Relaxed structures: amorphous Zr50Bi36Ti14 oxide

A learned potential made each cell by melting and quenching, and DFT then relaxed it at 0 K.

A cell of the glass, with its volume free (Bi12O62Ti5Zr17), relaxed in r2SCAN+rVV10:
96
Lattice="11.0061 0 0 0 11.0061 0 0 0 11.0061" pbc="T T T"
Bi 8.812 7.676 0.248
O 3.097 0.519 0.262
O 3.51 4.586 0.288
Ti 2.893 2.56 0.386
O 6.304 9.741 0.372
Zr 6.487 2.701 0.696
Bi 1.598 7.268 1.143
O 1.161 9.535 1.138
O 9.55 10.687 1.177
O 6.209 4.585 1.342
O 1.293 1.784 1.378
O 10.591 3.892 1.516
O 8.178 2.292 1.64
O 10.537 7.663 1.648
O 5.472 1.144 1.67
Zr 10.178 1.595 1.697
Ti 1.961 0.06 1.803
O 7.669 6.768 2.106
Bi 7.201 10.628 2.14
O 3.407 2.997 2.165
Bi 4.374 4.926 2.328
Bi 8.35 4.759 2.506
Ti 10.407 9.453 2.555
O 0.327 0.165 2.909
O 1.659 6.044 3.042
O 8.634 9.077 2.997
O 3.225 0.039 3.071
O 5.896 9.15 3.095
O 2.925 8.369 3.277
Bi 0.689 4.072 3.422
Zr 4.475 1.663 3.507
O 5.551 3.42 3.619
O 9.992 2.445 3.74
O 10.09 5.429 3.841
Zr 7.136 7.714 3.848
O 0.138 8.873 4.14
O 7.42 5.504 4.549
Zr 1.56 7.549 4.516
Zr 4.248 9.303 4.521
O 5.381 0.229 4.594
O 2.923 2.311 4.71
O 5.409 7.562 4.932
O 9.444 0.158 5.104
O 7.361 2.082 5.068
Bi 1.331 0.943 5.325
Ti 9.136 1.929 5.29
O 8.469 7.85 5.401
Zr 6.339 3.889 5.496
O 4.434 4.834 5.559
Zr 9.303 6.032 5.636
O 2.547 10.265 5.593
O 2.964 7.81 5.908
O 0.996 3.562 6.047
O 9.2 3.94 6.023
O 0.199 6.722 5.952
Zr 6.09 0.422 6.523
O 5.076 2.474 6.451
Zr 3.078 3.495 6.517
Bi 9.433 9.597 6.525
O 4.782 9.773 6.615
O 7.478 10.111 6.729
Bi 4.471 6.659 6.842
O 10.143 1.804 7.09
O 2.423 1.348 7.235
Ti 10.549 3.562 7.233
O 2.618 5.47 7.329
O 6.556 4.629 7.445
Zr 3.172 10.461 7.631
O 7.281 1.808 7.682
O 9.309 6.198 7.746
Bi 0.476 6.924 8.152
O 1.472 9.537 8.25
O 4.925 0.687 8.413
O 3.785 3.584 8.449
O 0.544 4.626 8.521
Zr 5.609 2.734 8.6
O 9.468 10.747 8.692
O 9.291 3.615 8.827
Zr 7.797 5.318 8.949
Zr 8.696 1.53 9.099
O 3.624 6.736 9.426
Zr 2.619 4.995 9.453
O 6.79 6.955 9.576
O 4.267 9.469 9.577
O 10.45 8.269 9.797
O 6.877 3.741 9.9
Bi 0.228 10.245 9.869
O 6.997 1.164 10.245
O 1.628 3.188 10.271
Zr 10.663 4.09 10.442
Zr 5.049 0.129 10.504
O 4.681 2.305 10.516
O 10.075 2.022 10.634
O 0.965 5.835 10.607
Bi 5.068 7.748 10.623
O 9.089 5.576 10.693

A cell of the glass, with its volume free (Bi12O62Ti5Zr17), relaxed in r2SCAN+rVV10:
96
Lattice="11.0539 0 0 0 11.0539 0 0 0 11.0539" pbc="T T T"
O 2.083 6.533 0.032
O 2.914 1.959 0.054
O 0.042 1.002 0.501
O 7.742 0.676 0.631
O 8.913 2.852 0.597
O 0.484 3.987 0.842
O 5.587 2.591 0.992
O 9.977 6.575 0.974
O 9.513 9.841 0.998
Zr 7.256 9.881 1.182
O 2.179 10.361 1.223
Bi 3.988 0.467 1.405
O 0.61 8.523 1.441
O 3.783 4.061 1.688
Zr 9.51 1.023 1.773
Bi 9.621 4.388 1.88
Ti 9.853 8.225 1.879
O 6.823 4.978 2.022
O 7.921 8.126 2.161
Bi 2.959 6.015 2.348
Bi 1.404 2.589 2.541
O 5.051 7.256 2.563
O 5.803 10.235 2.656
Zr 5.522 3.624 2.88
O 10.313 2.544 2.973
Zr 6.981 6.616 3.136
Zr 1.388 9.583 3.115
O 8.346 10.968 3.155
O 10.958 10.964 3.173
O 7.319 2.502 3.27
O 1.267 4.601 3.309
O 2.721 8.006 3.592
O 3.154 10.608 3.63
O 10.326 8.4 3.654
O 4.878 1.831 3.806
Zr 4.587 8.878 3.767
O 8.823 6.064 4.024
Zr 6.701 0.694 4.226
O 3.869 5.01 4.236
O 2.158 2.261 4.615
O 6.381 4.881 4.653
O 6.343 7.836 4.738
Zr 9.625 10.167 4.765
Bi 8.239 3.702 5.046
O 1.037 6.507 5.149
Zr 3.534 0.963 5.211
O 5.177 10.566 5.236
Zr 10.126 6.887 5.327
O 1.212 9.277 5.264
Bi 2.005 4.469 5.374
O 7.681 10.341 5.514
O 4.194 8.198 5.732
O 7.067 1.97 5.875
Zr 5.125 6.117 5.918
Ti 2.32 7.762 5.858
O 10.408 0.368 6.007
O 9.598 8.571 6.255
O 3.196 6.045 6.537
Zr 6.179 9.205 6.468
O 9.956 5.459 6.699
O 4.484 1.938 6.822
O 2.483 0.234 6.852
O 7.784 4.051 7.121
O 6.237 7.193 7.27
Bi 0.815 10.02 7.387
O 1.924 8.111 7.544
Zr 6.116 2.862 7.65
O 5.31 4.819 7.573
Bi 9.057 0.98 7.86
O 7.223 9.66 8.149
O 4.802 9.927 8.073
Zr 9.256 4.736 8.445
Bi 3.635 0.615 8.644
O 9.971 2.805 8.668
Bi 9.021 8.596 8.828
O 7.169 1.508 8.873
Zr 6.3 5.954 9.046
O 8.269 6.461 9.073
Bi 3.102 6.127 9.215
O 10.022 10.683 9.269
O 1.794 10.617 9.446
O 5.126 2.642 9.55
O 10.97 5.373 9.516
O 2.625 4.04 9.648
O 7.361 4.17 9.594
Ti 5.829 9.278 9.553
O 5.157 7.624 9.668
O 0.057 8.26 9.947
Bi 0.793 2.788 10.149
O 4.79 5.226 10.343
O 7.465 8.853 10.497
Zr 7.099 2.435 10.708
Ti 0.296 6.651 10.744
Ti 4.063 3.48 10.837
Zr 0.549 10.138 10.934
O 5.325 10.346 10.987

A cell of the glass, with its volume free (Bi14O67Ti5Zr18), relaxed in r2SCAN+rVV10:
104
Lattice="11.3267 0 0 0 11.3267 0 0 0 11.3267" pbc="T T T"
O 8.245 8.968 0.326
O 10.992 9.258 0.258
Ti 4.241 2.208 0.386
O 3.976 5.792 0.389
O 5.108 9.299 0.41
O 9.745 6.936 0.5
O 2.722 3.084 0.717
O 8.447 4.048 0.684
O 8.232 1.255 0.772
Zr 1.515 8.394 0.795
Bi 6.992 10.623 0.84
O 4.374 0.48 0.984
Zr 5.196 7.33 1.217
O 10.571 2.107 1.298
O 6.927 5.848 1.755
O 1.5 6.192 1.821
O 3.241 8.389 1.927
Zr 9.773 8.653 1.947
Zr 6.631 3.836 1.963
Zr 2.964 4.791 1.962
Bi 1.393 1.452 2.333
O 4.691 3.081 2.297
O 9.014 10.44 2.445
Bi 10.765 5.126 2.594
O 0.388 8.423 2.628
Zr 9.273 1.11 2.694
Bi 4.191 10.191 2.684
O 1.074 3.66 2.8
O 4.484 6.142 2.764
O 6.026 8.237 2.831
O 7.961 2.755 2.962
O 2.255 10.803 3.24
O 9.185 7.264 3.336
O 11.125 0.796 3.698
Bi 1.908 7.339 3.915
O 6.092 4.381 3.991
O 3.103 4.57 4.013
Zr 6.111 6.564 4.047
O 2.761 1.969 4.198
Ti 4.377 3.235 4.248
O 10.145 3.769 4.292
O 0.323 5.951 4.391
O 8.687 0.901 4.659
O 5.549 1.843 4.892
Bi 8.146 3.397 5.095
Ti 8.856 7.563 5.114
O 4.177 10.191 5.121
Bi 0.918 3.803 5.151
O 7.205 8.171 5.183
O 7.872 5.76 5.393
O 9.782 9.312 5.419
Bi 6.371 10.279 5.439
Bi 2.484 0.222 5.457
O 4.778 6.761 5.484
Zr 10.314 0.278 5.654
O 1.438 8.154 5.942
O 0.087 1.899 6.234
O 4.165 3.693 6.163
O 9.644 7.025 6.8
Zr 11.098 8.568 6.837
Zr 5.459 2.081 6.865
O 6.743 0.438 6.979
Zr 4.846 5.434 6.988
O 3.672 1.243 7.059
O 0.228 10.543 7.1
Bi 3.59 8.684 7.243
O 5.687 9.355 7.247
O 9.318 0.937 7.312
O 6.476 4.04 7.299
O 9.283 3.98 7.301
Zr 8.188 5.647 7.625
O 0.667 4.028 7.7
O 3.259 6.427 7.78
O 6.373 6.606 7.836
Zr 10.446 2.51 8.108
Bi 2.548 2.788 8.627
O 2.84 10.41 8.633
Zr 7.813 0.423 8.731
O 11.279 8.415 8.834
O 6.339 2.021 8.871
O 0.835 1.573 9.033
O 8.813 9.99 9.03
O 4.618 4.579 9.07
Bi 6.478 8.376 9.14
Bi 0.2 5.408 9.293
Bi 0.844 10.72 9.281
O 8.748 6.904 9.353
O 4.29 8.345 9.415
Ti 6.197 3.71 9.464
O 7.723 4.66 9.564
O 9.142 1.673 9.66
O 2.059 4.686 9.91
Zr 3.393 6.261 9.86
O 3.756 1.425 10.076
O 10.513 3.702 10.094
Zr 9.696 8.557 10.118
O 6.319 10.905 10.06
Zr 4.061 10.59 10.401
O 1.786 7.272 10.508
O 6.287 6.835 10.803
Zr 8.078 5.942 11.223
Ti 9.413 2.591 11.3
O 5.823 3.27 11.314
O 2.311 10.123 11.275

A cell of the glass, with its volume free (Bi12O64Ti5Zr18), relaxed in r2SCAN+rVV10:
99
Lattice="11.0845 0 0 0 11.0845 0 0 0 11.0845" pbc="T T T"
O 10.429 0.843 0.093
O 0.509 8.113 0.14
O 6 1.752 0.367
O 5.897 8.73 0.425
Ti 6.121 10.892 0.366
O 1.55 5.838 0.616
O 8.835 6.07 0.614
Ti 4.025 8.734 0.603
O 4.303 10.742 0.647
Zr 7.705 7.812 0.808
Bi 2.174 0.484 0.982
O 3.322 2.406 1.048
O 9.266 3.361 0.962
Zr 10.551 5.097 1.416
O 0.891 3.585 1.608
Zr 7.47 4.493 1.573
O 3.8 7.15 1.565
O 2.536 9.362 1.664
O 5.375 4.19 1.758
O 10.502 10.141 1.809
O 7.052 10.711 1.9
Bi 9.196 1.039 1.959
Zr 1.705 7.526 1.973
O 6.757 6.415 2.207
Bi 4.957 2.239 2.361
O 8.717 8.22 2.464
O 0.007 6.546 2.734
O 7.454 2.942 3.05
O 8.943 5.113 2.981
O 1.788 0.977 3.086
Bi 4.354 5.678 3.274
O 10.201 2.247 3.448
Ti 10.055 9.168 3.385
Zr 1.09 2.787 3.493
O 3.208 3.466 3.689
O 2.399 6.599 3.719
O 0.754 8.771 3.813
Zr 7.878 6.891 3.994
O 9.102 10.588 4.151
O 6.592 8.589 4.293
Bi 6.943 10.67 4.295
Zr 8.8 3.592 4.492
O 10.993 4.397 4.706
O 9.529 7.832 4.792
Bi 0.52 6.682 4.886
O 5.867 6.346 4.952
Bi 2.519 10.494 4.954
O 4.135 0.871 5.222
O 8.179 5.415 5.407
O 1.429 2.189 5.521
Zr 3.491 2.728 5.629
O 7.146 3.285 5.901
O 4.761 4.273 5.962
O 3.588 8.876 6.035
O 9.584 2.444 6.111
Zr 5.47 8.088 6.174
O 2.274 4.644 6.305
O 6.31 9.981 6.319
Ti 6.454 5.05 6.355
Bi 10.326 0.059 6.753
Bi 0.361 3.662 6.767
O 1.726 10.585 6.999
O 8.199 0.404 7.282
O 6.687 6.832 7.295
Zr 8.011 2.389 7.51
O 3.944 6.737 7.538
O 3.114 2.591 7.688
Zr 3.555 4.742 7.878
O 0.106 1.526 8.032
Zr 5.832 10.943 8.034
O 5.981 1.904 8.108
Zr 2.971 8.976 8.12
O 5.817 4.622 8.176
O 1.371 7.828 8.204
O 5.23 8.806 8.239
O 8.794 4.368 8.321
O 3.859 10.99 8.465
Zr 2.079 1.009 8.559
Bi 8.51 8.715 8.606
O 10.25 10.011 8.646
O 9.898 7.001 8.901
O 1.975 5.087 9.184
Bi 5.451 6.806 9.227
O 8.04 2.201 9.564
Ti 8.819 5.589 9.661
Zr 0.784 6.71 9.727
Zr 6.018 3.096 9.833
O 7.54 7.09 9.846
O 1.566 10.519 9.831
O 6.762 10.617 9.758
O 4.167 4.007 10.005
O 1.647 2.322 10.119
Bi 10.118 2.65 10.064
O 3.362 8.241 10.1
O 10.578 5.057 10.345
O 7.157 4.564 10.593
O 8.885 9.103 10.729
Zr 10.8 9.935 10.686
Zr 2.394 3.934 11.012

A cell of the glass, with its volume free (Bi14O67Ti5Zr18), relaxed in r2SCAN+rVV10:
104
Lattice="11.3828 0 0 0 11.3828 0 0 0 11.3828" pbc="T T T"
O 4.823 8.983 0.044
O 9.815 11.224 0.042
O 0.538 9.212 0.08
O 9.608 7.755 0.166
Zr 1.398 2.226 0.34
Bi 6.592 4.624 0.308
Zr 2.657 9.646 0.27
O 2.928 3.941 0.412
Zr 5.848 10.974 0.399
O 7.066 1.289 0.528
Zr 2.575 6.085 0.561
O 7.338 9.653 0.625
O 0.518 6.412 0.825
Bi 9.145 1.838 0.854
O 7.074 6.756 0.859
O 3.792 11.245 0.894
O 4.617 5.797 1.264
O 5.361 3.221 1.42
Zr 11.205 10.645 1.503
O 0.22 3.577 1.57
Bi 10.198 5.157 1.606
O 7.981 3.838 1.752
O 2.968 7.988 1.817
O 0.04 1.217 1.882
Bi 5.34 7.743 1.898
O 2.493 2.081 2.101
O 1.792 10.252 2.258
O 5.695 0.081 2.458
Zr 6.525 1.937 2.538
Zr 3.736 3.835 2.537
O 2.276 5.342 2.501
O 8.477 1.078 2.804
Zr 3.579 0.303 2.954
O 10.362 10.024 3.125
Zr 0.763 2.425 3.482
O 4.648 2.044 3.691
O 0.561 7.459 3.741
Zr 2.304 8.751 3.672
O 4.98 4.646 3.963
O 3.839 9.959 4.003
O 11.187 4.181 4.218
Zr 1.323 5.663 4.245
O 1.939 0.811 4.28
O 2.419 3.65 4.318
O 6.031 7.005 4.284
O 7.138 2.629 4.371
O 10.759 1.363 4.585
Bi 7.883 5.676 4.605
O 3.127 6.919 4.648
Bi 10.43 8.873 4.871
Bi 8.652 1.068 4.993
Ti 4.658 6.04 5.211
O 1.165 9.641 5.332
Zr 5.44 2.929 5.52
O 8.077 10.229 5.635
Zr 0.728 0.373 5.858
O 9.654 5.409 5.889
Bi 6.327 8.756 5.89
O 6.734 4.652 6
O 8.066 7.36 6.08
O 0.865 2.537 6.226
O 1.336 5.101 6.203
O 3.694 2.009 6.337
Ti 2.549 3.375 6.291
Ti 10.841 3.971 6.295
O 4.244 4.54 6.372
O 10.472 10.615 6.52
O 0.031 7.386 6.652
O 6.441 1.823 6.934
O 5.266 6.953 6.86
O 9.725 2.929 7.209
Zr 9.607 6.766 7.525
Ti 8.502 10.154 7.515
O 1.474 0.237 7.735
O 2.503 7.58 7.83
Bi 0.806 9.021 7.777
O 6.856 9.436 7.897
O 10.945 4.968 8.012
O 2.419 3.943 8.109
Bi 6.165 5.229 8.071
Zr 1.424 5.86 8.182
O 9.449 8.73 8.237
O 8.489 0.28 8.539
Bi 3.457 0.536 8.636
O 8.443 5.593 8.705
Zr 6.812 1.561 8.868
O 5.329 3.159 9.148
O 11.373 7.208 9.184
Bi 4.169 8.041 9.211
Zr 9.692 3.841 9.282
Bi 10.993 0.278 9.64
O 4.521 5.812 9.65
O 2.948 10.047 9.582
O 5.615 0.241 9.825
O 8.056 2.857 9.777
Zr 3.525 3.903 9.782
O 2.745 1.982 10.077
O 1.892 5.329 10.066
O 11.076 2.363 10.171
O 2.594 7.733 10.668
Bi 7.735 8.121 10.7
O 9.829 4.808 10.991
Ti 11.273 7.589 10.979
O 1.197 0.21 11.208

A cell of the glass, with its volume free (Bi12O64Ti5Zr18), relaxed in r2SCAN+rVV10:
99
Lattice="11.1388 0 0 0 11.1388 0 0 0 11.1388" pbc="T T T"
O 9.868 8.88 0.037
Bi 10.569 5.767 0.073
O 9.242 4.141 0.221
O 2.864 0.009 0.639
O 0.756 2.158 0.756
O 8.635 0.032 0.939
O 5.499 10.547 0.887
O 6.397 4.626 1.027
Zr 6.802 0.896 1.225
Bi 2.308 7.157 1.236
O 0.68 4.769 1.424
Ti 9.506 9.716 1.614
O 9.246 6.206 1.739
O 3.695 8.838 1.69
O 0.172 10.401 1.759
Zr 4.56 4.184 1.935
Bi 5.665 7.886 1.868
O 2.671 3.465 1.993
Zr 8.143 4.437 1.978
O 4.099 6.208 1.979
O 5.285 2.093 2.108
O 8.082 2.409 2.142
O 8.032 8.822 2.523
Bi 3.931 10.847 2.623
Zr 0.67 2.975 2.683
O 10.631 8.535 3.118
O 10.855 1.283 3.298
O 6.832 0.45 3.419
O 9.908 3.691 3.427
Zr 9.192 7.207 3.471
O 7.634 5.571 3.665
Zr 8.857 1.566 3.84
O 5.384 9.206 3.775
Ti 5.6 2.119 3.946
O 4.969 3.92 3.891
O 9.25 10.638 3.88
O 2.111 10.982 3.943
Zr 0.183 10.339 3.961
O 1.677 2.75 4.433
Zr 7.331 9.795 4.529
O 4.125 1.386 4.673
O 10.346 6.034 4.689
O 7.144 2.577 4.795
O 7.944 7.854 5.002
O 2.421 6.666 5.12
O 5.042 6.663 5.148
Ti 2.333 1.273 5.289
Ti 9.98 4.215 5.269
Zr 6.919 6.042 5.539
O 9.599 2.29 5.646
Bi 3.631 4.831 5.632
O 0.66 9.025 5.632
Bi 4.235 8.545 5.756
O 0.512 0.407 6.003
O 8.167 10.969 6.144
O 8.462 4.659 6.219
Bi 0.696 6.914 6.214
O 6.126 9.455 6.272
O 0.16 4.344 6.486
O 5.676 4.603 6.491
O 3.024 10.997 6.667
O 2.599 2.374 6.896
O 5.484 1.062 6.979
Zr 9.847 0.806 7.061
Bi 6.792 2.854 7.051
Zr 1.413 10.01 7.417
O 7.44 6.655 7.471
O 2.501 5.215 7.803
Zr 6.7 10.751 7.765
O 1.876 8.056 7.9
O 4.663 7.724 8.008
Zr 1.173 3.428 8.055
Zr 3.749 1.152 8.247
O 10.606 2.249 8.267
Bi 8.963 5.393 8.305
O 10.681 10.379 8.267
O 8.179 0.936 8.436
O 5.081 2.851 8.737
Zr 3.144 6.727 8.987
O 7.503 9.216 8.959
O 7.75 3.862 9.093
O 5.088 10.837 9.149
Zr 6.364 7.299 9.216
Bi 9.493 8.583 9.152
O 2.48 10.73 9.153
O 2.362 2.354 9.473
O 5.327 5.574 9.559
O 0.535 4.294 9.761
O 8.241 6.726 9.952
Bi 8.948 2.245 10.146
Ti 5.725 3.804 10.111
O 2.681 8.233 10.46
Zr 4.012 9.831 10.596
O 2.577 5.698 10.744
O 6.829 2.165 10.799
O 5.413 8.204 10.765
Bi 0.885 0.2 11.064
O 4.213 3.539 11.095
Zr 2.095 3.652 11.091
